Relaxed structures: amorphous Fe75B20Co5

A learned potential made each cell by melting and quenching, and DFT then relaxed it at 0 K.

A cell of the glass, with its volume free (B19Co5Fe73), relaxed in r2SCAN:
97
Lattice="10.0789 0 0 0 10.0789 0 0 0 10.0789" pbc="T T T"
Fe 4.973 6.94 0.019
Fe 6.345 3.512 0.22
Fe 9.253 7.579 0.269
Fe 3.379 8.94 0.28
Fe 0.22 5.323 0.639
Fe 8.79 3.457 0.81
Fe 6.894 8.701 0.778
Fe 4.248 2.629 1
Fe 1.493 3.107 1.04
Fe 7.454 5.972 1.045
Fe 7.182 1.301 1.225
Fe 9.845 1.364 1.187
Fe 0.773 9.27 1.222
Fe 2.898 5.081 1.252
B 3.498 7.079 1.454
Fe 4.835 0.277 1.721
Fe 2.412 0.973 1.776
Fe 5.277 5.142 1.758
Fe 1.477 7.105 1.938
B 7.168 4.064 2.098
Fe 5.343 7.753 2.313
Fe 8.717 9.494 2.436
B 0.122 2.968 2.611
Fe 9.266 7.089 2.653
Fe 2.957 8.772 2.699
Fe 8.902 4.673 2.9
Fe 1.239 4.822 2.912
Co 8.257 2.218 3.013
Fe 5.837 2.802 2.956
Fe 3.617 3.868 3.13
B 7.367 7.93 3.082
B 0.736 8.835 3.254
Fe 6.554 9.991 3.31
Fe 0.343 0.874 3.413
Fe 3.606 6.397 3.49
Fe 6.901 5.828 3.597
Fe 4.066 1.408 3.729
B 4.639 9.391 3.69
Fe 1.905 2.461 4.032
B 0.021 5.676 4.342
Fe 1.329 7.221 4.341
B 6.68 1.491 4.602
Fe 9.937 3.426 4.696
Fe 5.899 7.711 4.703
Fe 2.302 9.89 4.669
B 3.844 8.373 4.795
Fe 7.245 3.565 4.882
B 8.563 5.141 4.943
Fe 8.624 7.333 4.964
Co 8.768 1.392 5.121
B 3.414 3.291 5.08
Fe 5.078 5.036 5.148
Fe 2.078 4.91 5.163
Fe 10.06 9.341 5.255
Fe 7.533 9.559 5.45
B 0.832 1.309 5.52
Fe 5.229 2.618 5.621
Fe 5.089 0.146 5.663
Fe 3.443 6.719 5.941
Fe 3.114 1.563 6.26
Fe 10.034 5.484 6.424
B 3.257 8.964 6.36
Fe 7.348 5.853 6.477
Co 1.261 3.048 6.619
Fe 1.242 7.568 6.646
B 7.253 7.876 6.573
Fe 7.033 1.652 6.732
Fe 8.662 3.552 6.842
Co 3.774 4.028 6.897
Fe 5.267 8.216 6.902
Fe 1.592 10.027 7.097
Fe 9.487 0.998 7.388
Fe 9.091 8.393 7.389
Fe 6.257 4.05 7.577
Fe 2.067 5.324 7.74
Fe 4.9 6.043 7.783
Fe 6.961 9.617 7.95
Fe 3.869 0.038 8.12
Fe 4.942 2.187 8.246
Fe 3.249 7.817 8.159
Co 9.847 6.395 8.484
Fe 2.683 2.746 8.7
Fe 0.25 3.579 8.685
Fe 7.125 7.25 8.715
Fe 7.776 2.208 8.928
Fe 0.896 8.637 8.931
Fe 8.169 4.883 8.962
B 5.276 8.609 8.981
B 9.715 1.763 9.338
Fe 1.493 0.855 9.404
Fe 4.17 4.497 9.399
B 6.144 5.374 9.432
B 1.92 4.534 9.615
Fe 8.736 9.927 9.65
Fe 5.721 0.5 9.679
Fe 2.095 6.687 9.781
B 3.623 1.013 9.957

A cell of the glass, with its volume free (B21Co5Fe77), relaxed in r2SCAN:
103
Lattice="10.2705 0 0 0 10.2705 0 0 0 10.2705" pbc="T T T"
Co 7.428 2.314 0.086
Fe 9.914 2.917 0.416
Fe 7.895 9.955 0.399
B 6.052 0.806 0.525
B 8.537 4.588 0.546
Fe 7.213 7.54 0.774
Fe 2.549 9.561 0.842
B 9.121 6.366 0.882
Fe 5.007 6.441 1.034
B 9.066 1.265 1.103
Fe 1.059 7.141 1.095
Fe 2.559 5.27 1.345
B 5.851 2.308 1.512
Fe 5.157 8.979 1.517
B 1.219 3.502 1.645
Fe 4.212 0.83 1.677
Fe 1.588 1.426 1.742
Fe 3.421 3.051 1.78
Fe 9.997 4.87 2.019
Fe 5.349 4.354 2.1
Fe 7.64 3.44 2.196
Fe 7.37 1.019 2.314
Fe 7.466 5.799 2.277
Fe 3.223 7.566 2.321
Fe 9.809 9.901 2.407
Fe 9.469 7.299 2.694
Fe 9.679 2.362 2.848
Fe 7.327 8.934 2.882
B 1.232 7.922 3.114
Fe 2.479 9.656 3.212
Fe 5.604 7.219 3.334
Fe 1.385 5.894 3.397
Fe 3.825 5.573 3.502
Fe 5.501 2.136 3.559
Fe 1.659 3.552 3.648
Fe 3.244 1.588 3.842
B 3.94 3.579 3.884
B 6.682 0.422 4.085
Fe 0.984 1.069 4.128
Fe 9.019 4.655 4.094
Co 6.273 4.651 4.318
B 8.813 8.512 4.266
Fe 4.742 9.528 4.276
Fe 7.605 2.529 4.515
Fe 7.718 6.682 4.626
Fe 0.494 9.139 4.564
Fe 8.734 0.382 4.728
Fe 2.65 7.488 4.918
Fe 10.247 6.89 4.96
Fe 6.88 8.921 5.237
Fe 9.907 2.579 5.326
B 4.403 1.097 5.401
Co 0.596 4.658 5.554
Fe 4.869 3.086 5.745
Fe 3.014 4.889 5.658
Fe 5.004 7.119 5.76
Fe 2.7 10.15 5.764
Fe 2.209 2.489 5.923
Fe 6.353 1.083 6.028
Fe 7.767 4.207 6.279
Fe 8.95 8.505 6.328
Fe 0.466 0.497 6.483
B 1.465 6.293 6.524
Fe 1.011 8.319 6.755
B 7.686 10.023 6.934
Fe 5.295 5.021 6.996
Fe 7.238 6.842 6.992
Fe 8.498 1.786 7.139
B 9.81 3.677 7.06
Fe 9.541 5.847 7.217
Fe 3.444 8.42 7.275
Fe 5.65 9.155 7.256
Fe 4.316 1.012 7.496
B 2.258 1.282 7.575
Fe 3.267 6.156 7.725
Fe 1.354 4.538 7.801
Fe 6.199 3.023 7.945
Fe 3.417 3.262 7.875
B 7.058 5.03 8.132
B 9.227 7.74 8.207
Fe 9.337 9.946 8.303
Fe 0.556 2.146 8.353
Fe 1.914 9.754 8.479
Fe 6.779 0.76 8.634
Fe 8.652 3.726 8.727
Fe 0.971 7.08 8.665
Co 5.623 6.534 8.795
Fe 7.34 8.553 8.765
Fe 8.266 6.217 9.277
B 8.988 1.462 9.403
B 2.211 5.616 9.542
Fe 4.683 9.936 9.556
Fe 2.819 1.325 9.693
Fe 4.121 4.775 9.721
Fe 4.896 2.414 9.902
Fe 0.188 5.133 9.915
Fe 3.28 7.554 9.881
B 5.457 8.081 9.938
Fe 1.963 3.457 9.98
B 1.131 8.656 9.983
Fe 6.524 4.581 10.161
Co 9.466 8.165 10.212
Fe 0.328 0.325 10.252

A cell of the glass, with its volume free (B19Co5Fe73), relaxed in r2SCAN:
97
Lattice="10.1028 0 0 0 10.1028 0 0 0 10.1028" pbc="T T T"
Fe 9.597 0.414 0.101
B 6.524 3.615 0.087
B 1.981 3.978 0.055
Fe 3.906 4.644 0.446
Fe 4.724 9.957 0.375
Fe 9.802 6.546 0.495
Fe 0.423 2.723 0.552
Co 8.314 4.588 0.751
Fe 3.956 7.393 0.876
Fe 7.384 9.665 0.883
B 3.368 1.031 1.312
Fe 7.705 2.088 1.318
Fe 7.427 7.036 1.301
Fe 5.16 2.47 1.428
B 5.719 8.536 1.616
Fe 1.077 4.819 1.744
Fe 1.353 0.451 1.921
Fe 2.601 2.864 1.868
Fe 5.836 4.868 1.887
Fe 9.587 8.691 1.933
B 9.75 1.719 1.952
Fe 1.664 7.443 2.098
Fe 3.581 9.374 2.445
Fe 3.363 5.59 2.521
Fe 6.021 0.434 2.562
Fe 9.181 3.631 2.817
Fe 9.519 6.389 2.795
B 4.09 1.308 2.922
Fe 8.762 0.561 3.095
Fe 5.264 7.096 3.073
Fe 7.332 8.453 3.201
Co 6.93 3.106 3.274
B 2.213 4.095 3.529
Fe 7.597 5.575 3.49
Fe 0.941 2.282 3.559
Fe 4.297 3.285 3.621
B 0.398 7.792 3.92
Fe 1.294 9.604 4.063
Fe 1.239 5.833 4.242
Fe 2.849 7.712 4.184
B 7.136 0.115 4.276
Co 5.598 5.078 4.385
Fe 3.048 1.144 4.74
Fe 5.508 1.305 4.751
Fe 4.898 9.046 4.802
Fe 3.429 5.339 4.909
Fe 9.099 9.319 5.036
Fe 8.089 1.881 5.051
B 6.169 3.176 5.113
Fe 9.909 4.063 5.154
B 4.775 6.945 5.152
Fe 6.819 7.232 5.234
Fe 9.151 6.567 5.381
Fe 2.185 3.429 5.497
Fe 0.492 1.326 5.783
Fe 7.539 4.589 5.804
Fe 0.868 7.948 5.979
Co 7 9.63 6.135
Fe 4.41 3.152 6.159
Fe 2.701 9.386 6.401
Fe 3.203 7.051 6.483
Fe 1.346 5.486 6.844
Fe 5.499 5.665 6.772
Fe 4.761 0.524 6.914
B 3.508 4.935 6.898
Fe 6.631 2.144 7.05
B 0.927 3.207 7.029
B 9.195 5.175 7.018
Fe 9.005 3.04 7.091
Fe 5.263 8.179 7.088
B 8.914 8.512 7.057
Fe 8.817 0.598 7.271
Fe 2.482 1.496 7.296
Fe 7.502 6.936 7.521
B 4.341 2.242 7.946
Fe 0.675 9.466 7.905
B 1.758 7.468 7.961
Fe 9.917 6.873 8.061
Fe 2.521 3.801 8.201
Fe 7.56 4.48 8.348
Co 0.473 1.861 8.473
Fe 5.076 4.017 8.466
Fe 7.042 9.91 8.521
Fe 3.91 6.257 8.575
B 5.059 9.597 8.589
Fe 3.302 8.607 8.784
Fe 0.036 4.452 8.975
Fe 8.254 2.314 9.196
Fe 5.868 1.754 9.334
B 8.09 6.32 9.443
Fe 8.688 8.394 9.381
Fe 5.95 7.969 9.533
Fe 2.133 0.446 9.746
Fe 1.9 6.086 9.745
Fe 3.419 2.337 9.771
Fe 6.106 5.687 9.784
Fe 1.161 8.429 10.043

A cell of the glass, with its volume free (B21Co5Fe77), relaxed in r2SCAN:
103
Lattice="10.2838 0 0 0 10.2838 0 0 0 10.2838" pbc="T T T"
B 5.53 1.829 0.21
B 8.207 3.838 0.175
Fe 10.055 8.06 0.279
Co 3.484 6.742 0.54
Fe 6.174 3.921 0.594
B 0.5 9.97 0.602
Fe 6.502 0.077 0.723
Fe 3.768 2.812 0.655
B 4.441 4.926 0.834
Fe 7.439 7.185 0.845
Fe 2.068 8.644 0.844
Fe 2.234 0.913 0.874
Fe 10.264 1.679 0.959
Fe 10.224 4.228 1.249
B 9.652 6.235 1.237
Fe 4.46 8.991 1.294
B 4.362 0.872 1.363
Fe 2.452 4.783 1.394
Fe 8.694 9.923 1.474
Fe 8.043 2.32 1.604
B 1.727 2.829 1.687
Fe 7.954 5.006 1.996
Fe 5.392 6.438 2.05
Fe 5.737 2.199 2.213
Fe 1.228 6.814 2.166
B 3.226 7.773 2.416
Fe 9.039 7.71 2.552
Fe 6.732 8.763 2.57
B 9.38 1.044 2.845
Fe 4.472 4.216 2.821
Fe 0.446 9.53 2.796
Fe 2.919 9.958 2.952
Co 5.138 0.157 3.097
Fe 3.333 2.108 3.062
Fe 0.983 1.7 3.324
Fe 9.229 3.091 3.448
Fe 9.873 5.626 3.368
Fe 1.58 4.094 3.536
Fe 7.434 0.942 3.583
Fe 3.213 6.058 3.564
Co 7.27 6.609 3.731
Fe 6.621 3.739 3.769
Fe 4.773 8.018 3.833
B 0.232 7.542 3.985
B 8.273 4.857 4.247
Fe 2.209 8.127 4.288
Fe 8.283 9.047 4.435
B 6.195 9.503 4.5
Fe 5.202 1.832 4.65
Fe 5.419 5.715 4.769
Fe 1.779 0.182 5.021
Fe 9.542 0.891 5.063
Fe 3.558 4.363 5.285
Fe 9.887 4.303 5.442
Fe 1.237 6.153 5.361
Fe 4.156 9.801 5.386
Co 0.088 8.819 5.513
Fe 7.909 2.72 5.576
B 1.542 3.903 5.557
Fe 8.959 6.908 5.552
Fe 2.751 2.181 5.807
Fe 6.861 0.455 5.982
Fe 3.773 7.016 6.035
Fe 6.32 7.926 5.973
Fe 7.443 5.156 6.145
Fe 5.659 3.356 6.265
Fe 2.035 8.561 6.761
B 2.795 0.251 6.985
Fe 8.528 9.323 6.986
Fe 0.625 0.37 7.144
Fe 4.696 1.221 7.109
B 8.979 3.659 7.121
Fe 0.664 2.872 7.173
B 3.848 3.412 7.349
Fe 5.089 5.313 7.334
Fe 2.182 4.707 7.366
Fe 8.752 1.556 7.496
B 6.738 2.035 7.501
B 1.442 6.606 7.507
Fe 9.807 5.514 7.603
Fe 4.222 9.088 7.721
B 5.281 7.277 7.788
Fe 7.485 6.876 7.928
Fe 10.223 7.966 8.088
Fe 7.361 4.1 8.345
Fe 6.49 0.036 8.351
Fe 2.694 1.889 8.4
Fe 3.259 6.92 8.499
Fe 5.26 2.82 8.753
B 0.636 1.636 8.957
Fe 1.78 9.734 9.011
Fe 9.642 3.408 9.128
Fe 9.547 0.166 9.269
Fe 3.554 4.578 9.288
Fe 8.001 8.741 9.417
Fe 4.255 0.368 9.624
Fe 7.461 1.907 9.627
Fe 5.728 5.893 9.608
Fe 5.595 8.258 9.594
Fe 1.041 5.93 9.712
B 3.541 8.638 9.699
Co 8.679 5.721 9.781
Fe 1.544 3.266 9.901
